Relaxed structures from a DFT study of interstitial Fe at the perfect 60° dislocation in Si (Fd-3m)

They can include metastable forms and reference structures, such as a clean host or a free molecule. Learned potentials proposed many of the starting structures, and made any amorphous part.

The defect in the dipole's cell (FeSi576, charge +1, net moment 3 μB), relaxed in r2SCAN:
577
Lattice="18.2425 -18.9558 -1.0481 21.6862 18.9558 0.6063 0 0 15.3992" pbc="T T T"
Si 23.819 -0.399 -0.184
Si 25.955 0.451 -0.204
Si 17.624 -2.761 -0.063
Si 19.824 -16.2 0.008
Si 22.109 -15.402 0.021
Si 20.044 -6.723 0.049
Si 22.255 -5.926 0.046
Si 15.475 -3.597 0.006
Si 22.099 -3.561 -0.036
Si 24.306 -2.737 -0.022
Si 15.483 -15.431 0.065
Si 15.636 -13.08 0.133
Si 22.273 -13.034 0.07
Si 24.547 -12.272 0.11
Si 17.842 -12.25 0.087
Si 17.888 -9.89 0.105
Si 24.591 -9.877 0.107
Si 20.098 -9.086 0.08
Si 13.498 -6.833 0.144
Si 26.839 -6.651 0.12
Si 15.639 -5.95 0.086
Si 29.104 -3.307 0.122
Si 11.298 -3.179 0.142
Si 13.539 -9.15 0.174
Si 26.847 -9.077 0.165
Si 29.091 -5.759 0.18
Si 11.34 -9.88 0.341
Si 10.893 -0.931 0.33
Si 31.542 -2.628 0.355
Si 32.234 -0.321 0.447
Si 9.127 -6.142 0.481
Si 38.799 -0.424 0.509
Si 34.508 0.401 0.514
Si 6.913 -6.784 0.603
Si 9.143 -3.856 0.586
Si 34.95 2.736 0.728
Si 4.994 -2.747 0.754
Si 30.797 3.838 0.898
Si 33.025 6.77 0.878
Si 5.437 -0.411 0.967
Si 7.711 0.309 1.037
Si 1.149 0.413 0.971
Si 30.811 6.125 1.002
Si 8.401 2.619 1.132
Si 28.597 9.866 1.14
Si 29.049 0.916 1.15
Si 28.64 3.164 1.339
Si 10.842 3.288 1.341
Si 10.841 5.742 1.295
Si 26.438 6.818 1.336
Si 13.087 9.059 1.312
Si 26.398 9.136 1.308
Si 24.303 13.067 1.348
Si 17.677 5.912 1.433
Si 24.295 5.938 1.394
Si 13.093 6.633 1.359
Si 19.888 6.708 1.43
Si 19.839 9.071 1.399
Si 15.343 9.859 1.374
Si 22.049 9.877 1.375
Si 22.098 12.236 1.394
Si 15.392 12.254 1.37
Si 17.666 13.021 1.412
Si 24.462 15.418 1.415
Si 15.622 2.725 1.494
Si 22.308 2.749 1.541
Si 17.829 3.546 1.514
Si 24.456 3.586 1.471
Si 17.836 15.389 1.459
Si 20.122 16.189 1.474
Si 13.974 -0.458 1.674
Si 20.535 -0.412 1.725
Si 27.176 -0.272 1.747
Si 16.113 0.388 1.662
Si 22.711 0.407 1.732
Si 18.76 -15.398 1.944
Si 18.75 -3.569 1.878
Si 25.526 -3.502 1.938
Si 14.375 -2.808 1.925
Si 20.933 -2.76 1.865
Si 27.758 -2.591 1.945
Si 16.524 -16.234 1.968
Si 18.928 -13.038 2.001
Si 21.167 -12.238 1.995
Si 21.216 -9.871 2.005
Si 16.793 -9.098 2.035
Si 23.453 -9.083 2.021
Si 16.734 -6.745 2.011
Si 23.411 -6.703 1.984
Si 18.918 -5.929 1.966
Si 25.646 -5.887 2.018
Si 12.363 -3.908 2.046
Si 14.575 -12.261 2.066
Si 14.609 -9.925 2.095
Si 27.971 -9.924 2.109
Si 30.231 -6.621 2.127
Si 12.434 -6.19 2.122
Si 32.518 -5.882 2.243
Si 10.236 -9.163 2.305
Si 32.646 -3.5 2.287
Si 34.994 -2.755 2.344
Si 31.172 0.704 2.273
Si 10.229 -6.863 2.366
Si 35.508 -0.425 2.434
Si 8.125 -2.951 2.546
Si 37.777 0.384 2.453
Si 5.865 -5.963 2.551
Si 5.939 -3.637 2.648
Si 33.956 3.616 2.67
Si 10.846 -0.898 2.775
Si 31.753 2.932 2.768
Si 34.055 5.946 2.774
Si 2.194 -0.398 2.896
Si 4.482 0.405 2.935
Si 8.569 -0.669 2.958
Si 4.954 2.742 2.993
Si 29.716 6.828 2.976
Si 29.698 9.131 3.036
Si 7.301 3.464 3.059
Si 7.419 5.855 3.092
Si 27.55 6.05 3.242
Si 9.708 6.596 3.196
Si 11.959 9.9 3.217
Si 25.309 9.936 3.226
Si 12.149 2.624 3.321
Si 14.287 5.876 3.304
Si 16.521 6.691 3.345
Si 23.19 6.728 3.317
Si 16.485 9.072 3.308
Si 23.138 9.082 3.294
Si 18.724 9.857 3.324
Si 18.776 12.225 3.332
Si 25.345 12.261 3.259
Si 21.017 13.028 3.33
Si 25.555 2.803 3.414
Si 14.396 3.493 3.383
Si 21.173 3.558 3.446
Si 27.645 3.724 3.37
Si 21.007 5.917 3.362
Si 21.2 15.388 3.383
Si 23.441 16.22 3.368
Si 12.69 0.305 3.502
Si 18.991 2.748 3.461
Si 17.219 -0.424 3.629
Si 19.382 0.401 3.622
Si 23.918 -0.388 3.681
Si 26.083 0.494 3.679
Si 22.096 -3.556 3.812
Si 17.631 -2.767 3.794
Si 24.309 -2.737 3.832
Si 19.825 -16.196 3.858
Si 15.472 -15.427 3.901
Si 22.106 -15.396 3.87
Si 22.269 -13.031 3.919
Si 17.841 -12.25 3.935
Si 20.098 -9.085 3.928
Si 20.043 -6.721 3.895
Si 15.638 -5.957 3.941
Si 22.255 -5.923 3.894
Si 15.485 -3.602 3.851
Si 11.221 -2.999 3.856
Si 15.631 -13.073 3.972
Si 24.542 -12.272 3.957
Si 17.886 -9.89 3.954
Si 24.583 -9.881 3.955
Si 26.839 -9.089 4.014
Si 13.51 -6.873 4.049
Si 26.803 -6.67 3.975
Si 29.047 -5.787 4.008
Si 28.951 -3.342 3.951
Si 13.542 -9.183 4.053
Si 11.336 -9.904 4.197
Si 31.564 -2.63 4.216
Si 32.08 -0.29 4.225
Si 9.136 -6.097 4.318
Si 34.42 0.421 4.323
Si 6.923 -6.757 4.445
Si 9.136 -3.798 4.41
Si 38.815 -0.428 4.362
Si 5.018 -2.748 4.621
Si 34.929 2.745 4.561
Si 33.014 6.743 4.737
Si 1.141 0.419 4.815
Si 30.799 3.784 4.772
Si 5.538 -0.423 4.858
Si 30.8 6.083 4.863
Si 7.881 0.289 4.975
Si 8.434 2.625 4.993
Si 28.6 9.891 4.984
Si 10.847 5.746 5.149
Si 26.425 6.858 5.132
Si 26.395 9.169 5.127
Si 10.857 3.296 5.2
Si 24.296 5.945 5.238
Si 13.098 6.631 5.21
Si 13.095 9.058 5.156
Si 15.347 9.859 5.227
Si 22.05 9.877 5.227
Si 22.1 12.237 5.246
Si 15.395 12.253 5.216
Si 24.31 13.063 5.21
Si 15.611 2.724 5.342
Si 28.714 2.984 5.325
Si 24.445 3.591 5.327
Si 17.674 5.908 5.284
Si 19.887 6.705 5.284
Si 19.838 9.07 5.251
Si 17.672 13.012 5.262
Si 17.86 15.376 5.291
Si 24.476 15.418 5.28
Si 20.137 16.186 5.318
Si 22.299 2.755 5.384
Si 17.826 3.54 5.365
Si 13.842 -0.503 5.497
Si 16.009 0.376 5.497
Si 22.708 0.412 5.549
Si 20.546 -0.413 5.556
Si 18.755 -3.572 5.732
Si 20.936 -2.76 5.718
Si 27.242 -0.303 5.671
Si 16.515 -16.223 5.811
Si 18.756 -15.398 5.793
Si 21.164 -12.242 5.847
Si 23.396 -6.713 5.837
Si 18.926 -5.93 5.818
Si 12.291 -3.739 5.809
Si 25.489 -3.525 5.799
Si 14.377 -2.811 5.763
Si 27.71 -2.634 5.846
Si 18.925 -13.039 5.851
Si 14.594 -12.274 5.923
Si 21.21 -9.875 5.856
Si 16.799 -9.095 5.887
Si 23.448 -9.091 5.873
Si 16.743 -6.741 5.862
Si 12.386 -6.064 5.938
Si 25.626 -5.901 5.877
Fe 30.33 -3.976 5.855
Si 14.628 -9.948 5.955
Si 27.973 -9.915 5.959
Si 30.213 -6.605 5.983
Si 10.239 -9.145 6.145
Si 32.544 -5.86 6.095
Si 10.22 -6.842 6.205
Si 32.765 -3.474 6.183
Si 35.08 -2.729 6.181
Si 35.487 -0.389 6.246
Si 31.371 0.666 6.229
Si 37.773 0.397 6.285
Si 5.883 -5.958 6.407
Si 8.187 -2.951 6.42
Si 29.093 0.882 6.406
Si 5.984 -3.628 6.512
Si 34.002 3.627 6.535
Si 31.814 2.947 6.639
Si 34.073 5.953 6.63
Si 2.173 -0.393 6.728
Si 4.442 0.417 6.746
Si 4.954 2.749 6.835
Si 29.707 6.849 6.815
Si 8.77 -0.727 6.915
Si 7.302 3.48 6.9
Si 7.419 5.867 6.937
Si 29.701 9.149 6.876
Si 9.711 6.604 7.045
Si 27.572 3.893 7.135
Si 27.502 6.176 7.058
Si 23.143 9.084 7.145
Si 11.974 9.893 7.064
Si 25.327 9.911 7.086
Si 25.363 12.248 7.114
Si 12.152 2.592 7.18
Si 14.392 3.482 7.237
Si 14.284 5.868 7.157
Si 21.015 5.915 7.213
Si 16.517 6.685 7.195
Si 23.199 6.731 7.169
Si 16.483 9.065 7.159
Si 18.721 9.854 7.175
Si 18.774 12.222 7.186
Si 21.013 13.025 7.18
Si 21.189 15.384 7.237
Si 23.424 16.225 7.213
Si 18.995 2.748 7.311
Si 25.557 2.8 7.252
Si 21.178 3.555 7.3
Si 17.218 -0.419 7.445
Si 12.752 0.278 7.425
Si 23.816 -0.399 7.515
Si 19.394 0.4 7.453
Si 25.954 0.449 7.501
Si 17.624 -2.761 7.638
Si 19.825 -16.199 7.708
Si 22.111 -15.402 7.721
Si 15.475 -3.597 7.706
Si 22.089 -3.561 7.668
Si 24.292 -2.737 7.69
Si 15.487 -15.428 7.765
Si 15.637 -13.078 7.834
Si 22.273 -13.034 7.77
Si 24.547 -12.273 7.811
Si 17.843 -12.249 7.787
Si 17.887 -9.89 7.806
Si 24.589 -9.879 7.807
Si 20.097 -9.086 7.781
Si 13.498 -6.832 7.844
Si 20.041 -6.724 7.751
Si 26.819 -6.659 7.817
Si 15.639 -5.95 7.786
Si 22.25 -5.926 7.751
Si 29.068 -3.308 7.839
Si 11.299 -3.179 7.841
Si 13.539 -9.15 7.874
Si 26.846 -9.082 7.867
Si 29.075 -5.779 7.902
Si 11.34 -9.879 8.041
Si 10.892 -0.931 8.03
Si 31.585 -2.62 8.063
Si 32.242 -0.306 8.141
Si 9.127 -6.142 8.181
Si 38.803 -0.422 8.213
Si 34.517 0.407 8.217
Si 6.913 -6.784 8.303
Si 9.144 -3.856 8.286
Si 34.953 2.742 8.428
Si 4.993 -2.747 8.454
Si 30.794 3.846 8.599
Si 33.025 6.771 8.579
Si 5.436 -0.411 8.667
Si 7.711 0.309 8.737
Si 1.153 0.414 8.673
Si 30.81 6.132 8.701
Si 29.05 0.917 8.849
Si 8.401 2.619 8.832
Si 28.597 9.867 8.84
Si 28.64 3.166 9.038
Si 10.842 3.288 9.041
Si 10.841 5.741 8.996
Si 26.438 6.818 9.036
Si 13.091 9.058 9.017
Si 26.398 9.136 9.007
Si 24.304 13.067 9.048
Si 17.677 5.912 9.132
Si 24.296 5.938 9.094
Si 13.093 6.63 9.057
Si 19.889 6.708 9.13
Si 19.839 9.071 9.1
Si 15.346 9.856 9.075
Si 22.049 9.877 9.075
Si 22.098 12.236 9.094
Si 15.391 12.251 9.088
Si 17.667 13.018 9.11
Si 24.461 15.418 9.117
Si 15.622 2.725 9.194
Si 22.308 2.749 9.241
Si 17.829 3.546 9.214
Si 24.457 3.585 9.173
Si 17.852 15.385 9.175
Si 20.134 16.191 9.176
Si 13.974 -0.458 9.374
Si 20.536 -0.412 9.426
Si 27.182 -0.279 9.447
Si 16.113 0.388 9.362
Si 22.712 0.407 9.434
Si 18.76 -15.398 9.645
Si 18.749 -3.569 9.581
Si 25.536 -3.5 9.637
Si 14.375 -2.808 9.626
Si 20.931 -2.76 9.571
Si 16.524 -16.235 9.669
Si 18.929 -13.038 9.701
Si 21.168 -12.238 9.696
Si 21.217 -9.87 9.705
Si 16.793 -9.097 9.736
Si 23.455 -9.081 9.722
Si 16.734 -6.744 9.712
Si 23.414 -6.702 9.684
Si 18.917 -5.928 9.668
Si 25.649 -5.884 9.725
Si 12.363 -3.907 9.746
Si 27.774 -2.592 9.711
Si 14.576 -12.261 9.767
Si 14.61 -9.924 9.795
Si 27.972 -9.924 9.812
Si 30.236 -6.626 9.845
Si 12.434 -6.189 9.822
Si 10.236 -9.162 10.005
Si 32.521 -5.886 9.955
Si 32.65 -3.505 9.999
Si 34.995 -2.757 10.049
Si 31.171 0.712 9.968
Si 10.229 -6.862 10.066
Si 35.507 -0.426 10.138
Si 8.125 -2.951 10.246
Si 37.776 0.384 10.155
Si 5.865 -5.964 10.251
Si 5.939 -3.637 10.348
Si 33.957 3.617 10.37
Si 10.846 -0.898 10.475
Si 31.754 2.938 10.462
Si 34.056 5.947 10.474
Si 2.193 -0.398 10.598
Si 4.481 0.405 10.636
Si 8.569 -0.67 10.658
Si 4.954 2.742 10.694
Si 29.716 6.829 10.677
Si 29.698 9.132 10.736
Si 7.3 3.464 10.759
Si 7.419 5.855 10.793
Si 27.551 6.05 10.942
Si 9.708 6.596 10.897
Si 11.96 9.897 10.921
Si 25.309 9.935 10.926
Si 12.149 2.624 11.021
Si 14.286 5.876 11.005
Si 16.521 6.69 11.044
Si 23.19 6.728 11.017
Si 16.485 9.07 11.011
Si 23.137 9.082 10.994
Si 18.723 9.858 11.025
Si 18.774 12.226 11.035
Si 25.345 12.261 10.959
Si 21.015 13.028 11.029
Si 25.558 2.8 11.114
Si 14.395 3.493 11.083
Si 21.174 3.558 11.146
Si 27.646 3.724 11.071
Si 21.007 5.917 11.062
Si 21.198 15.388 11.092
Si 23.44 16.22 11.071
Si 12.689 0.305 11.202
Si 18.991 2.748 11.161
Si 17.22 -0.423 11.329
Si 19.383 0.401 11.322
Si 23.924 -0.389 11.38
Si 26.091 0.491 11.382
Si 22.106 -3.554 11.512
Si 17.63 -2.766 11.496
Si 24.322 -2.736 11.536
Si 19.824 -16.196 11.559
Si 15.468 -15.43 11.601
Si 22.106 -15.394 11.57
Si 22.271 -13.029 11.619
Si 17.841 -12.251 11.634
Si 20.099 -9.085 11.629
Si 20.047 -6.72 11.596
Si 15.638 -5.956 11.641
Si 22.26 -5.922 11.596
Si 15.485 -3.602 11.552
Si 11.221 -2.999 11.555
Si 15.63 -13.076 11.671
Si 24.545 -12.267 11.658
Si 17.887 -9.89 11.653
Si 24.59 -9.875 11.655
Si 26.846 -9.077 11.715
Si 13.51 -6.872 11.749
Si 26.836 -6.653 11.67
Si 29.086 -5.763 11.731
Si 29.089 -3.314 11.678
Si 13.542 -9.182 11.753
Si 11.337 -9.904 11.897
Si 31.51 -2.637 11.895
Si 32.064 -0.301 11.908
Si 9.136 -6.097 12.018
Si 34.407 0.412 12.025
Si 6.923 -6.757 12.145
Si 9.136 -3.798 12.11
Si 38.81 -0.43 12.066
Si 5.018 -2.748 12.321
Si 34.926 2.737 12.261
Si 33.015 6.743 12.437
Si 1.137 0.419 12.517
Si 30.803 3.784 12.472
Si 5.538 -0.423 12.558
Si 30.801 6.083 12.563
Si 7.882 0.288 12.675
Si 8.434 2.625 12.693
Si 28.601 9.89 12.685
Si 10.847 5.746 12.85
Si 26.426 6.858 12.831
Si 26.395 9.168 12.827
Si 10.857 3.296 12.899
Si 24.297 5.945 12.937
Si 13.097 6.633 12.91
Si 13.09 9.058 12.866
Si 15.345 9.856 12.927
Si 22.05 9.877 12.926
Si 15.397 12.248 12.932
Si 22.098 12.237 12.946
Si 24.309 13.063 12.909
Si 15.611 2.725 13.042
Si 28.717 2.985 13.024
Si 24.447 3.591 13.025
Si 17.674 5.908 12.984
Si 19.886 6.706 12.983
Si 19.838 9.071 12.952
Si 17.669 13.015 12.963
Si 17.84 15.38 13.014
Si 24.476 15.417 12.982
Si 20.122 16.186 13.023
Si 22.301 2.754 13.083
Si 17.825 3.54 13.065
Si 13.842 -0.503 13.196
Si 16.008 0.377 13.197
Si 22.711 0.411 13.247
Si 20.548 -0.413 13.256
Si 18.758 -3.572 13.432
Si 20.94 -2.76 13.416
Si 27.249 -0.315 13.374
Si 16.507 -16.232 13.511
Si 18.751 -15.402 13.493
Si 21.164 -12.241 13.547
Si 23.412 -6.706 13.535
Si 18.927 -5.93 13.517
Si 12.29 -3.739 13.509
Si 25.537 -3.509 13.493
Si 14.376 -2.811 13.463
Si 27.783 -2.636 13.548
Si 18.924 -13.041 13.551
Si 14.594 -12.275 13.622
Si 21.214 -9.873 13.555
Si 16.799 -9.095 13.586
Si 23.453 -9.086 13.572
Si 16.744 -6.741 13.561
Si 12.385 -6.064 13.638
Si 25.647 -5.891 13.574
Si 14.628 -9.949 13.654
Si 27.974 -9.919 13.659
Si 30.23 -6.616 13.682
Si 10.239 -9.145 13.845
Si 32.517 -5.87 13.792
Si 32.645 -3.48 13.829
Si 10.22 -6.842 13.905
Si 34.99 -2.754 13.888
Si 35.465 -0.417 13.946
Si 31.371 0.655 13.925
Si 37.754 0.387 13.984
Si 5.882 -5.959 14.107
Si 8.188 -2.951 14.119
Si 29.093 0.884 14.104
Si 5.985 -3.629 14.211
Si 34.001 3.624 14.234
Si 31.815 2.937 14.336
Si 34.073 5.951 14.33
Si 2.172 -0.394 14.427
Si 4.441 0.417 14.445
Si 4.953 2.748 14.535
Si 29.709 6.846 14.516
Si 8.771 -0.727 14.615
Si 7.3 3.479 14.599
Si 7.418 5.866 14.637
Si 29.701 9.147 14.577
Si 9.707 6.603 14.745
Si 27.575 3.893 14.834
Si 27.503 6.175 14.758
Si 23.143 9.084 14.844
Si 11.962 9.904 14.768
Si 25.327 9.91 14.785
Si 25.363 12.247 14.814
Si 12.152 2.592 14.88
Si 14.392 3.483 14.937
Si 14.283 5.868 14.857
Si 21.015 5.915 14.912
Si 16.517 6.685 14.896
Si 23.199 6.731 14.867
Si 16.482 9.065 14.86
Si 18.719 9.856 14.875
Si 18.772 12.223 14.886
Si 21.011 13.026 14.88
Si 21.185 15.386 14.937
Si 23.421 16.225 14.913
Si 18.995 2.748 15.01
Si 25.559 2.8 14.951
Si 21.179 3.555 14.998
Si 17.218 -0.419 15.144
Si 12.752 0.278 15.125
Si 19.394 0.4 15.151
